Relaxed structures from a DFT study of B on N's site in free-standing monolayer h-BN

They can include metastable forms and reference structures, such as a clean host or a free molecule. Learned potentials proposed many of the starting structures, and made any amorphous part.

A slab (B82N80, charge -2, net moment 2 μB), relaxed in r2SCAN+rVV10:
162
Lattice="22.4948 0 0 -11.2474 19.4811 0 0 0 16" pbc="T T F"
N 11.248 3.607 7.248
N 9.998 5.772 7.24
N 12.497 5.771 7.239
B 11.247 6.493 7.231
N 8.748 7.937 7.24
N 11.247 7.937 7.224
N 13.747 7.936 7.237
B 9.997 8.659 7.231
B 12.498 8.658 7.23
N 7.498 10.102 7.247
N 9.997 10.102 7.239
N 12.497 10.102 7.238
N 14.997 10.102 7.244
N 0.001 14.431 7.246
B 9.997 -0.001 7.275
B 12.499 -0.001 7.275
N 9.998 1.442 7.27
N 12.497 1.442 7.27
B 8.747 2.163 7.299
B 11.248 2.163 7.26
B 13.748 2.163 7.298
N 8.748 3.607 7.285
N 13.747 3.607 7.283
B 7.495 4.327 7.324
B 9.997 4.327 7.255
B 12.498 4.327 7.254
B 15 4.327 7.322
N 7.498 5.772 7.295
N 14.997 5.772 7.292
B 6.245 6.492 7.323
B 8.746 6.492 7.255
B 13.749 6.492 7.253
B 16.25 6.491 7.32
N -3.749 7.94 7.345
N 3.75 7.94 7.348
N 6.248 7.937 7.283
N 16.247 7.937 7.28
B -4.997 8.658 7.293
B -2.496 8.655 7.348
B 4.997 8.658 7.297
B 7.496 8.658 7.253
B 14.998 8.658 7.25
N -4.998 10.102 7.263
N -2.498 10.101 7.292
N 0.001 10.101 7.309
N 2.499 10.101 7.294
N 4.998 10.102 7.267
B -6.247 10.823 7.254
B -3.747 10.822 7.268
B -1.248 10.821 7.285
B 1.25 10.822 7.286
B 3.748 10.822 7.272
B 6.248 10.824 7.258
B 8.747 10.825 7.253
B 11.247 10.825 7.253
B 13.747 10.825 7.251
N -6.247 12.266 7.265
N -3.748 12.266 7.256
N -1.249 12.266 7.256
N 1.25 12.266 7.258
N 3.749 12.266 7.26
N 6.248 12.266 7.268
N 8.747 12.266 7.284
N 11.247 12.266 7.294
N 13.748 12.266 7.282
B -7.498 12.99 7.295
B -4.998 12.989 7.27
B -2.498 12.988 7.255
B 0.001 12.987 7.252
B 2.5 12.988 7.258
B 4.999 12.989 7.273
B 7.498 12.99 7.298
B 9.997 12.991 7.323
B 12.497 12.991 7.322
N -7.496 14.429 7.348
N -4.998 14.432 7.295
N -2.499 14.431 7.258
N 2.5 14.431 7.26
N 4.999 14.432 7.297
B -3.75 15.154 7.288
B -1.249 15.153 7.254
B 1.251 15.152 7.255
B 3.751 15.154 7.29
N -3.749 16.595 7.313
N -1.249 16.595 7.26
N 1.25 16.595 7.261
N 3.75 16.595 7.315
B -2.501 17.317 7.29
B 0.001 17.316 7.26
B 2.502 17.317 7.291
N -2.5 18.759 7.298
N 0 18.759 7.262
N 2.5 18.759 7.298
B 7.495 -0.001 7.354
B 15.001 -0.001 7.354
N 7.502 1.442 7.351
N 14.994 1.442 7.35
B 6.249 2.163 7.427
B 16.246 2.162 7.426
N 6.252 3.608 7.403
N 16.243 3.608 7.4
N 5.001 5.775 7.402
N 17.494 5.774 7.399
B -3.747 6.494 7.422
B 3.748 6.495 7.425
N -1.248 7.937 7.411
N 1.249 7.937 7.413
B 0.001 8.655 7.379
B 2.497 8.655 7.35
N 7.496 14.428 7.35
N 9.996 14.427 7.402
N 12.498 14.428 7.402
B -8.746 15.153 7.426
B -6.25 15.156 7.351
B 6.25 15.156 7.353
B 8.746 15.153 7.427
N -6.248 16.596 7.416
N 6.248 16.596 7.417
B -5.001 17.318 7.383
B 5.002 17.318 7.385
N -4.999 18.759 7.417
N 5 18.759 7.417
B 4.994 0 7.537
B 17.501 0 7.537
N 5.013 1.443 7.538
N 17.483 1.442 7.537
B 4.996 4.327 7.475
B 17.499 4.327 7.473
N -2.505 5.784 7.534
N 2.506 5.784 7.536
B -1.247 6.489 7.532
B 1.247 6.489 7.534
B 11.247 15.155 7.476
N -8.741 16.584 7.538
N 8.741 16.584 7.538
B -7.501 17.321 7.537
B 7.501 17.321 7.538
N 3.763 3.615 7.63
N 18.733 3.615 7.629
N 0 5.773 7.642
N 11.247 16.58 7.632
N -7.497 18.759 7.646
N 7.497 18.759 7.647
B 3.761 2.163 7.697
B 18.734 2.162 7.696
B -2.503 4.34 7.695
B 2.504 4.34 7.696
B -9.99 17.307 7.697
B 9.99 17.307 7.697
B 2.496 0.002 7.877
B 19.999 0.002 7.877
N 2.55 1.454 7.947
N 19.944 1.453 7.947
N -1.284 3.646 7.945
N 1.284 3.646 7.945
B 0 4.325 7.874
N -9.981 18.71 7.947
N 9.981 18.71 7.947
B 1.331 2.212 8.286
B 21.163 2.212 8.287
B 11.247 19.387 8.287
B 0 1.443 8.776

A slab (B82N80, charge -2), relaxed in HSE06:
162
Lattice="22.4557 0 0 -11.2278 19.4472 0 0 0 16" pbc="T T F"
N -1.247 12.245 7.144
N 1.247 12.245 7.144
B -2.495 12.965 7.148
B 0 12.964 7.136
B 2.495 12.965 7.149
N -2.494 14.405 7.144
N 0 14.405 7.124
N 2.495 14.405 7.146
B -1.248 15.126 7.136
B 1.248 15.126 7.137
N -1.247 16.565 7.146
N 1.248 16.565 7.147
B 9.978 -0.002 7.191
B 12.478 -0.002 7.191
N 9.98 1.439 7.204
N 12.476 1.439 7.205
B 8.727 2.157 7.246
B 11.228 2.158 7.204
B 13.729 2.157 7.247
N 8.732 3.599 7.247
N 11.228 3.6 7.209
N 13.724 3.599 7.247
B 9.977 4.318 7.221
B 12.479 4.318 7.221
N 9.98 5.761 7.215
N 12.476 5.761 7.215
B 8.727 6.479 7.23
B 11.228 6.48 7.208
B 13.729 6.479 7.23
N 6.236 7.923 7.244
N 8.732 7.923 7.213
N 11.228 7.923 7.202
N 13.725 7.923 7.212
N 16.22 7.923 7.243
B -4.984 8.64 7.242
B 4.984 8.64 7.242
B 7.481 8.642 7.218
B 9.979 8.644 7.206
B 12.477 8.644 7.206
B 14.976 8.642 7.217
N -4.988 10.084 7.199
N -2.493 10.084 7.203
N 0 10.085 7.209
N 2.494 10.084 7.204
N 4.989 10.084 7.2
N 7.484 10.085 7.204
N 9.98 10.085 7.211
N 12.476 10.085 7.211
N 14.972 10.085 7.202
B -6.235 10.806 7.197
B -3.739 10.803 7.186
B -1.246 10.801 7.184
B 1.246 10.801 7.184
B 3.74 10.803 7.187
B 6.235 10.806 7.199
B 8.732 10.809 7.217
B 11.228 10.81 7.227
B 13.725 10.809 7.216
N -6.236 12.246 7.198
N -3.741 12.245 7.162
N 3.742 12.245 7.163
N 6.236 12.246 7.2
N 8.732 12.247 7.243
N 13.724 12.247 7.241
B -7.485 12.972 7.24
B -4.99 12.968 7.186
B 4.99 12.968 7.187
B 7.485 12.972 7.242
N -4.989 14.406 7.203
N 4.989 14.406 7.205
B -3.744 15.128 7.185
B 3.744 15.128 7.186
N -3.741 16.565 7.211
N 3.742 16.565 7.213
B -2.498 17.287 7.187
B 0 17.286 7.151
B 2.498 17.287 7.188
N -2.495 18.725 7.207
N 0 18.726 7.167
N 2.496 18.725 7.208
N 7.486 1.438 7.291
N 14.97 1.438 7.293
B 7.475 4.316 7.294
B 14.981 4.316 7.294
N 7.484 5.761 7.269
N 14.972 5.761 7.269
B 6.228 6.476 7.292
B 16.229 6.476 7.292
N -3.74 7.925 7.288
N -1.246 7.925 7.334
N 1.246 7.925 7.334
N 3.741 7.925 7.289
B -2.489 8.637 7.274
B 0 8.638 7.293
B 2.49 8.637 7.274
N 11.228 12.247 7.266
B 9.98 12.977 7.291
B 12.476 12.977 7.29
N -7.482 14.406 7.288
N 7.483 14.406 7.29
B -6.24 15.134 7.274
B 6.24 15.133 7.276
N -6.235 16.567 7.335
N 6.235 16.566 7.337
B -4.995 17.289 7.294
B 4.995 17.289 7.297
N -4.989 18.724 7.336
N 4.989 18.724 7.338
B -3.75 19.445 7.277
B 3.751 19.445 7.279
B 6.227 2.154 7.38
B 16.229 2.154 7.382
N 6.238 3.6 7.37
N 16.218 3.6 7.372
B 4.974 4.312 7.448
B 17.482 4.312 7.45
N 4.989 5.763 7.369
N 17.467 5.763 7.37
B -3.731 6.476 7.379
B 3.732 6.476 7.379
N 9.979 14.406 7.369
N 12.477 14.406 7.368
B -8.733 15.138 7.378
B 8.733 15.138 7.38
B 11.228 15.144 7.449
B 4.979 -0.002 7.469
B 17.477 -0.002 7.472
N 4.998 1.437 7.483
N 17.458 1.437 7.485
N -2.496 5.771 7.482
N 2.496 5.771 7.481
B -1.24 6.473 7.468
B 1.241 6.473 7.467
N -8.726 16.561 7.483
N 8.726 16.561 7.484
B -7.489 17.297 7.469
B 7.49 17.297 7.471
N 3.751 3.606 7.602
N 18.705 3.606 7.604
N 0 5.767 7.574
N 11.228 16.556 7.604
N -7.481 18.724 7.576
N 7.481 18.724 7.578
B 3.731 2.149 7.655
B 18.725 2.149 7.657
B -2.478 4.317 7.656
B 2.479 4.317 7.654
B -9.975 17.303 7.656
B 9.976 17.303 7.657
B 2.482 0.008 7.809
B 19.974 0.008 7.811
B 0 4.306 7.807
N 2.533 1.444 7.889
N 19.924 1.444 7.892
N -1.269 3.632 7.89
N 1.27 3.632 7.888
N -9.964 18.693 7.891
N 9.965 18.693 7.892
B 1.281 2.18 8.287
B 21.176 2.18 8.288
B 11.228 19.41 8.289
B 0.001 1.441 8.876

A slab (B82N80, charge +1, net moment 1 μB), relaxed in rev-vdW-DF2:
162
Lattice="22.5838 0 0 -11.2919 19.5581 0 0 0 16" pbc="T T F"
N 11.295 3.623 7.441
B 10.044 4.349 7.441
N 10.043 5.797 7.421
N 12.55 5.797 7.443
B 8.79 6.523 7.428
B 11.296 6.522 7.423
N 8.788 7.971 7.411
N 11.296 7.97 7.421
B 7.534 8.696 7.421
B 10.043 8.694 7.414
B 12.549 8.693 7.45
N 5.02 10.144 7.45
N 7.531 10.143 7.414
N 10.041 10.142 7.425
B 6.275 10.865 7.428
B 8.785 10.863 7.427
N 6.271 12.312 7.436
B 10.037 0.001 7.499
B 12.542 -0.001 7.476
B 15.046 -0.001 7.533
N 10.04 1.449 7.479
N 12.544 1.448 7.467
N 15.046 1.448 7.538
B 8.791 2.176 7.506
B 11.292 2.175 7.458
B 13.794 2.175 7.492
N 8.79 3.625 7.475
N 13.801 3.623 7.485
B 12.547 4.348 7.452
B 15.051 4.35 7.533
B 7.541 4.353 7.51
N 7.537 5.8 7.47
N 15.057 5.796 7.523
B 6.287 6.528 7.5
B 13.802 6.521 7.475
N 6.28 7.973 7.456
N 13.804 7.969 7.474
B 5.026 8.699 7.481
B 15.057 8.694 7.512
N 2.509 10.141 7.521
N 12.55 10.142 7.467
N 15.058 10.142 7.52
B 1.254 10.865 7.535
B 3.764 10.866 7.472
B 11.294 10.864 7.461
B 13.804 10.864 7.508
N -1.257 12.313 7.545
N 1.252 12.313 7.502
N 3.761 12.313 7.456
N 8.783 12.311 7.458
N 11.294 12.312 7.505
N 13.803 12.313 7.547
B -0.003 13.038 7.515
B 2.507 13.037 7.473
B 5.016 13.035 7.45
B 7.525 13.03 7.464
B 10.037 13.03 7.511
N -0.004 14.487 7.501
N 2.505 14.486 7.469
N 5.014 14.484 7.471
N 7.521 14.477 7.514
B -1.258 15.212 7.523
B 1.25 15.21 7.481
B 3.759 15.209 7.476
B 6.267 15.203 7.516
N -1.259 16.661 7.517
N 1.25 16.659 7.479
N 3.759 16.658 7.496
B -0.004 17.385 7.491
B 2.504 17.383 7.486
B 5.009 17.379 7.549
N -2.511 18.835 7.546
N -0.003 18.833 7.481
N 2.505 18.832 7.49
B 7.531 0.004 7.602
N 7.538 1.452 7.577
B 6.297 2.182 7.647
B 16.29 2.175 7.611
N 6.289 3.63 7.603
N 16.305 3.623 7.606
N 5.033 5.807 7.595
B 3.784 6.539 7.632
B 16.307 6.522 7.574
N -3.764 7.969 7.642
N 3.772 7.979 7.553
N 16.312 7.969 7.555
B -5.019 8.695 7.587
B -2.509 8.693 7.649
B 2.515 8.697 7.579
N -5.018 10.141 7.57
N -2.509 10.139 7.6
N 0 10.139 7.585
B -6.273 10.866 7.552
B -3.764 10.866 7.579
B -1.255 10.865 7.577
N -6.273 12.315 7.569
N -3.765 12.315 7.569
B -7.527 13.037 7.584
B -5.019 13.04 7.581
B -2.511 13.039 7.555
B 12.547 13.032 7.562
N -7.528 14.486 7.643
N -5.022 14.49 7.606
N -2.513 14.488 7.551
N 10.035 14.479 7.587
N 12.547 14.482 7.643
B -3.766 15.214 7.587
B 8.772 15.188 7.593
N -3.769 16.664 7.601
N 6.266 16.654 7.574
B -2.512 17.386 7.555
N 5.011 18.83 7.582
N 17.539 1.445 7.703
B 5.046 4.363 7.677
B 17.552 4.352 7.686
N 17.563 5.797 7.652
B -3.77 6.527 7.698
N -1.252 7.964 7.702
N 1.259 7.969 7.67
B 0.003 8.695 7.654
B -6.275 15.213 7.655
B 11.289 15.193 7.675
B 13.803 15.202 7.696
N 8.765 16.633 7.693
N -6.278 16.666 7.712
B -5.019 17.388 7.67
B 7.514 17.367 7.68
N -5.02 18.838 7.688
B 6.253 19.553 7.685
B 5.029 0.008 7.796
N 5.048 1.457 7.776
B 18.767 2.177 7.834
N 18.808 3.625 7.815
N -2.514 5.803 7.812
N 2.533 5.822 7.767
B -1.252 6.523 7.805
B 1.269 6.53 7.783
N 11.286 16.642 7.816
N -8.78 16.651 7.814
B 10.011 17.328 7.839
B -7.528 17.386 7.814
N 7.514 18.823 7.773
B 3.824 2.197 7.93
N 3.799 3.644 7.855
B 2.562 4.395 7.93
B 20.05 4.368 7.902
N 0.009 5.793 7.894
B 12.549 17.35 7.908
N -7.532 18.844 7.906
N 20.013 1.442 8.008
N 9.996 18.767 8.033
B 8.746 19.532 7.958
B 2.526 0.012 8.092
N -1.27 3.641 8.074
B 0.024 4.364 8.08
N -10.034 18.804 8.096
N 2.59 1.479 8.193
B 21.182 2.219 8.197
N 1.325 3.69 8.195
B 11.246 19.397 8.245
B 1.418 2.28 8.442
B 0.046 1.459 8.589

A slab (B145N143, charge +1, net moment 1 μB), relaxed in r2SCAN+rVV10:
288
Lattice="29.9931 0 0 -14.9966 25.9748 0 0 0 16" pbc="T T F"
B 14.994 0 7.446
B 17.49 0 7.445
N 14.996 1.443 7.439
N 17.493 1.443 7.444
B 13.749 2.167 7.444
B 16.244 2.166 7.438
N 13.751 3.609 7.434
N 16.247 3.609 7.436
B 12.504 4.333 7.44
B 14.999 4.332 7.431
B 17.494 4.332 7.449
N 12.504 5.775 7.43
N 15.001 5.774 7.429
B 11.257 6.499 7.437
B 13.753 6.497 7.425
B 16.249 6.497 7.439
N 11.255 7.941 7.427
N 13.752 7.94 7.423
N 16.25 7.939 7.441
B 10.008 8.664 7.435
B 12.504 8.662 7.422
B 15.001 8.661 7.432
N 10.004 10.105 7.425
N 12.503 10.104 7.421
N 15.001 10.103 7.436
B 8.755 10.827 7.433
B 11.254 10.826 7.42
B 13.752 10.825 7.43
N 8.752 12.268 7.426
N 11.251 12.268 7.421
N 13.751 12.267 7.436
B 7.502 12.989 7.434
B 10.002 12.988 7.422
B 12.501 12.987 7.431
N 7.499 14.43 7.429
N 9.999 14.43 7.426
N 12.499 14.43 7.442
B 6.248 15.15 7.437
B 8.748 15.149 7.427
B 11.249 15.148 7.438
N 6.246 16.592 7.433
N 8.746 16.592 7.433
B 4.995 17.313 7.44
B 7.495 17.311 7.435
B 9.995 17.308 7.45
N 4.994 18.756 7.439
N 7.493 18.755 7.443
B 3.743 19.477 7.443
B 6.242 19.475 7.444
N 3.744 20.921 7.443
B 2.493 21.643 7.446
B 4.991 21.641 7.45
N 2.494 23.087 7.444
B 1.244 23.809 7.447
B 3.741 23.808 7.45
N 1.246 25.252 7.442
B 10.002 0.003 7.544
B 12.498 0.001 7.477
B 19.984 -0.001 7.476
N 10.006 1.446 7.525
N 12.5 1.444 7.463
N 19.988 1.442 7.482
B 11.256 2.168 7.481
B 18.738 2.166 7.462
B 21.229 2.166 7.524
N 8.762 3.614 7.536
N 11.255 3.611 7.463
N 18.744 3.608 7.466
N 21.24 3.608 7.53
B 10.011 4.336 7.484
B 19.989 4.332 7.497
N 7.513 5.781 7.541
N 10.008 5.777 7.463
N 17.498 5.774 7.452
N 19.995 5.773 7.5
B 8.763 6.503 7.484
B 18.745 6.496 7.475
B 21.241 6.496 7.536
N 6.261 7.946 7.529
N 8.758 7.943 7.46
N 18.748 7.938 7.478
N 21.246 7.937 7.533
B 7.511 8.667 7.478
B 17.498 8.661 7.46
B 19.995 8.66 7.504
N 5.006 10.108 7.515
N 7.505 10.107 7.456
N 17.499 10.103 7.465
N 19.997 10.102 7.505
B 3.755 10.827 7.533
B 6.256 10.829 7.472
B 16.25 10.824 7.454
B 18.747 10.824 7.487
B 21.245 10.824 7.527
N 1.25 12.263 7.55
N 3.75 12.266 7.501
N 6.251 12.269 7.454
N 16.249 12.267 7.463
N 18.748 12.267 7.494
N 21.246 12.266 7.526
B -7.498 12.987 7.541
B 0 12.986 7.55
B 2.5 12.987 7.512
B 5.001 12.988 7.467
B 15 12.987 7.455
B 17.498 12.987 7.484
B 19.996 12.988 7.514
N -7.499 14.43 7.541
N -5 14.428 7.548
N -2.501 14.427 7.542
N -0.002 14.427 7.521
N 2.498 14.428 7.488
N 4.998 14.429 7.452
N 14.999 14.431 7.47
N 17.498 14.431 7.5
N 19.996 14.431 7.525
B -1.252 15.15 7.524
B 1.248 15.15 7.496
B 13.749 15.149 7.465
B 16.248 15.15 7.497
B -8.748 15.152 7.54
B -6.249 15.152 7.546
B -3.751 15.151 7.541
B 3.747 15.15 7.463
B 18.747 15.151 7.523
N -6.251 16.596 7.549
N -3.752 16.594 7.532
N -1.253 16.593 7.508
N 1.246 16.592 7.479
N 3.746 16.592 7.451
N 11.247 16.592 7.453
N 13.748 16.593 7.488
N 16.247 16.595 7.524
N 18.745 16.596 7.548
B -5.001 17.317 7.542
B -2.502 17.315 7.516
B -0.004 17.314 7.487
B 2.496 17.314 7.46
B 12.496 17.308 7.483
B 14.997 17.31 7.525
N -5.003 18.761 7.545
N -2.504 18.759 7.509
N -0.004 18.758 7.477
N 2.495 18.757 7.452
N 9.993 18.752 7.47
N 12.495 18.753 7.516
B -3.753 19.481 7.527
B -1.254 19.48 7.489
B 1.245 19.479 7.46
B 8.741 19.471 7.466
B 11.24 19.465 7.51
N -3.754 20.925 7.527
N -1.255 20.923 7.483
N 1.245 20.922 7.454
N 6.242 20.92 7.454
N 8.74 20.917 7.491
B -2.503 21.646 7.501
B -0.005 21.644 7.464
B 7.488 21.637 7.481
B 9.985 21.629 7.543
N -2.503 23.089 7.495
N -0.004 23.088 7.457
N 4.992 23.086 7.457
N 7.489 23.083 7.504
B -3.75 23.811 7.521
B -1.253 23.81 7.47
B 6.237 23.806 7.485
N -3.75 25.255 7.511
N -1.252 25.253 7.461
N 3.743 25.252 7.452
N 6.239 25.25 7.499
N 7.515 1.449 7.641
N 22.479 1.441 7.565
B 8.765 2.171 7.564
B 23.714 2.165 7.64
N 23.736 3.607 7.646
B 7.521 4.341 7.58
B 22.483 4.332 7.583
N 22.493 5.772 7.58
B 6.271 6.509 7.577
B 23.738 6.496 7.627
N 23.745 7.935 7.607
N 3.764 7.951 7.631
B -5 8.658 7.633
B 5.014 8.671 7.555
B 22.493 8.66 7.563
N -4.997 10.097 7.603
N -2.497 10.094 7.642
N 0.003 10.096 7.642
N 2.504 10.102 7.589
N 22.496 10.1 7.552
B -6.249 10.822 7.57
B -3.748 10.821 7.607
B -1.248 10.821 7.621
B 1.253 10.823 7.594
N -6.248 12.264 7.556
N -3.748 12.261 7.577
N -1.249 12.261 7.578
B -4.999 12.986 7.56
B -2.5 12.985 7.566
N -8.75 16.597 7.555
B -9.998 17.316 7.568
B -7.5 17.318 7.561
B 17.496 17.314 7.556
N -10.001 18.763 7.602
N -7.503 18.763 7.579
N 14.996 18.757 7.569
N 17.495 18.76 7.601
B -11.249 19.479 7.63
B -8.75 19.483 7.608
B -6.251 19.483 7.569
B 13.743 19.468 7.57
B 16.245 19.473 7.618
N -8.754 20.93 7.645
N -6.254 20.928 7.584
N 11.237 20.909 7.554
N 13.741 20.915 7.634
B -7.501 21.649 7.627
B -5.002 21.647 7.557
B 12.482 21.615 7.629
N -7.503 23.095 7.65
N -5.003 23.091 7.559
N 9.984 23.077 7.593
B -6.248 23.813 7.603
B 8.731 23.8 7.563
N 8.733 25.247 7.597
N -6.248 25.257 7.6
B 7.479 25.972 7.551
B 7.508 0.006 7.661
N 24.961 1.436 7.721
B 6.283 2.178 7.716
N 6.273 3.62 7.679
B 24.976 4.334 7.722
N 5.021 5.788 7.675
N 24.992 5.77 7.699
B 3.779 6.52 7.71
B 26.238 6.497 7.744
N -3.747 7.932 7.692
N 1.258 7.937 7.736
B -2.498 8.656 7.696
B 0.006 8.66 7.713
B 2.51 8.666 7.651
N -11.251 20.927 7.691
N 16.243 20.921 7.692
B -10 21.649 7.699
B 14.991 21.625 7.715
B 17.495 21.638 7.742
N 12.473 23.059 7.713
B -8.746 23.815 7.721
B 11.223 23.784 7.69
N -8.746 25.261 7.745
B 9.965 25.966 7.694
N 5.037 1.456 7.845
B 26.179 2.165 7.842
N 26.233 3.604 7.836
B 5.039 4.353 7.755
N -2.499 5.77 7.848
N 2.531 5.803 7.839
B -1.245 6.495 7.849
B 1.271 6.507 7.846
N -1.244 7.928 7.753
N -12.5 23.089 7.847
N -10.005 23.099 7.759
N 14.987 23.076 7.833
B 13.713 23.748 7.841
N 11.222 25.237 7.767
B 5.017 0.012 7.853
N 3.794 3.635 7.933
B 27.47 4.343 7.922
N 0.013 5.766 7.943
B -11.247 23.814 7.853
B 16.244 23.78 7.923
N -11.25 25.269 7.95
B 12.445 25.941 7.928
N 27.425 1.426 7.986
B 3.825 2.195 8
B 2.565 4.385 7.999
N 13.695 25.192 7.994
B 2.524 0.021 8.125
N -1.253 3.609 8.089
B 0.034 4.346 8.119
N -13.751 25.246 8.099
N 2.592 1.477 8.249
B 28.576 2.197 8.169
N 1.327 3.679 8.25
B 14.933 25.81 8.19
B 1.432 2.278 8.484
B 0.063 1.466 8.58

A slab (B82N80), relaxed in rev-vdW-DF2:
162
Lattice="22.5838 0 0 -11.2919 19.5581 0 0 0 16" pbc="T T F"
N 10.038 5.795 7.347
N 12.546 5.795 7.347
B 11.292 6.519 7.335
N 8.783 7.969 7.347
N 11.292 7.968 7.326
N 13.801 7.969 7.347
B 10.037 8.692 7.335
B 12.546 8.692 7.335
N 10.037 10.141 7.347
N 12.547 10.141 7.347
B 10.037 -0.001 7.436
B 12.547 -0.001 7.437
N 10.039 1.448 7.415
N 12.545 1.448 7.416
B 8.786 2.173 7.437
B 11.292 2.173 7.396
B 13.797 2.173 7.438
N 8.785 3.622 7.408
N 11.292 3.621 7.37
N 13.799 3.622 7.409
B 7.532 4.348 7.446
B 10.038 4.346 7.37
B 12.546 4.346 7.371
B 15.052 4.348 7.447
N 7.53 5.796 7.409
N 15.054 5.796 7.411
B 6.277 6.522 7.445
B 8.784 6.52 7.362
B 13.8 6.52 7.363
B 16.307 6.522 7.446
N 6.274 7.97 7.408
N 16.309 7.97 7.409
B -5.021 8.696 7.438
B 5.021 8.696 7.437
B 7.529 8.693 7.37
B 15.055 8.693 7.37
N -5.018 10.143 7.415
N 5.018 10.143 7.415
N 7.527 10.142 7.37
N 15.056 10.142 7.37
B -6.273 10.866 7.396
B -3.763 10.866 7.436
B 3.763 10.866 7.436
B 6.273 10.866 7.396
B 8.782 10.865 7.37
B 11.292 10.864 7.363
B 13.802 10.865 7.371
N -6.272 12.314 7.415
N -3.763 12.315 7.431
N -1.254 12.314 7.447
N 1.254 12.314 7.447
N 3.763 12.315 7.431
N 6.272 12.314 7.415
N 8.781 12.312 7.409
N 11.292 12.312 7.411
N 13.802 12.312 7.409
B -7.526 13.035 7.438
B -5.018 13.039 7.436
B -2.509 13.039 7.441
B 0 13.039 7.445
B 2.509 13.039 7.441
B 5.018 13.039 7.436
B 7.526 13.036 7.438
B 10.037 13.034 7.447
B 12.547 13.034 7.447
N -2.509 14.488 7.447
N 0 14.488 7.44
N 2.509 14.488 7.448
B -1.255 15.212 7.445
B 1.255 15.212 7.445
N -1.255 16.66 7.447
N 1.255 16.66 7.448
B 0 17.385 7.442
N 0 18.833 7.432
B 7.528 0 7.519
B 15.056 0 7.52
N 7.535 1.448 7.501
N 15.049 1.448 7.503
N 6.281 3.625 7.535
N 16.303 3.625 7.537
N 5.025 5.801 7.535
N 17.559 5.801 7.536
N -3.767 7.974 7.501
N 3.767 7.974 7.501
B -2.509 8.693 7.519
B 2.509 8.693 7.518
N -2.509 10.141 7.469
N 0 10.14 7.496
N 2.509 10.141 7.469
B -1.254 10.865 7.47
B 1.254 10.865 7.47
N -7.524 14.482 7.502
N -5.018 14.488 7.469
N 5.018 14.488 7.47
N 7.524 14.482 7.502
N 10.036 14.479 7.537
N 12.548 14.479 7.537
B -6.273 15.212 7.519
B -3.764 15.212 7.471
B 3.764 15.212 7.471
B 6.273 15.212 7.52
N -3.765 16.661 7.497
N 3.765 16.661 7.498
B -2.51 17.385 7.471
B 2.51 17.385 7.472
N -2.51 18.833 7.469
N 2.51 18.833 7.47
B 6.286 2.175 7.573
B 16.297 2.175 7.575
B 5.03 4.353 7.609
B 17.553 4.353 7.611
B 3.772 6.53 7.573
B 18.811 6.53 7.574
N -1.255 7.967 7.592
N 1.255 7.967 7.592
B 0 8.693 7.562
B 8.778 15.199 7.575
B 11.292 15.198 7.611
B 13.806 15.2 7.574
N -6.274 16.661 7.592
N 6.274 16.661 7.593
B -5.019 17.385 7.562
B 5.019 17.385 7.563
N -5.019 18.834 7.592
N 5.019 18.834 7.593
B 5.022 0.001 7.709
B 17.561 0.001 7.71
N 5.041 1.451 7.701
N 17.542 1.451 7.702
N -2.523 5.814 7.701
N 2.523 5.814 7.7
B -1.257 6.522 7.709
B 1.257 6.522 7.709
N -8.773 16.64 7.702
N 8.773 16.64 7.702
B -7.527 17.381 7.709
B 7.527 17.381 7.71
N 3.785 3.634 7.777
N 18.798 3.634 7.779
N 0 5.794 7.823
N 11.292 16.636 7.779
N -7.529 18.834 7.824
N 7.529 18.834 7.825
B 3.805 2.182 7.853
B 18.779 2.182 7.855
B 2.538 4.377 7.853
B 20.046 4.377 7.854
B 10.025 17.345 7.855
B 12.559 17.345 7.855
B 0 4.357 8.047
B -8.774 19.553 8.048
B 8.774 19.553 8.049
N 2.577 1.467 8.111
N 20.007 1.467 8.112
N -1.304 3.672 8.112
N 1.304 3.672 8.111
N -10.019 18.766 8.112
N 10.019 18.766 8.113
B 1.385 2.249 8.366
B 21.198 2.249 8.367
B 11.292 19.407 8.367
B 0 1.449 8.674
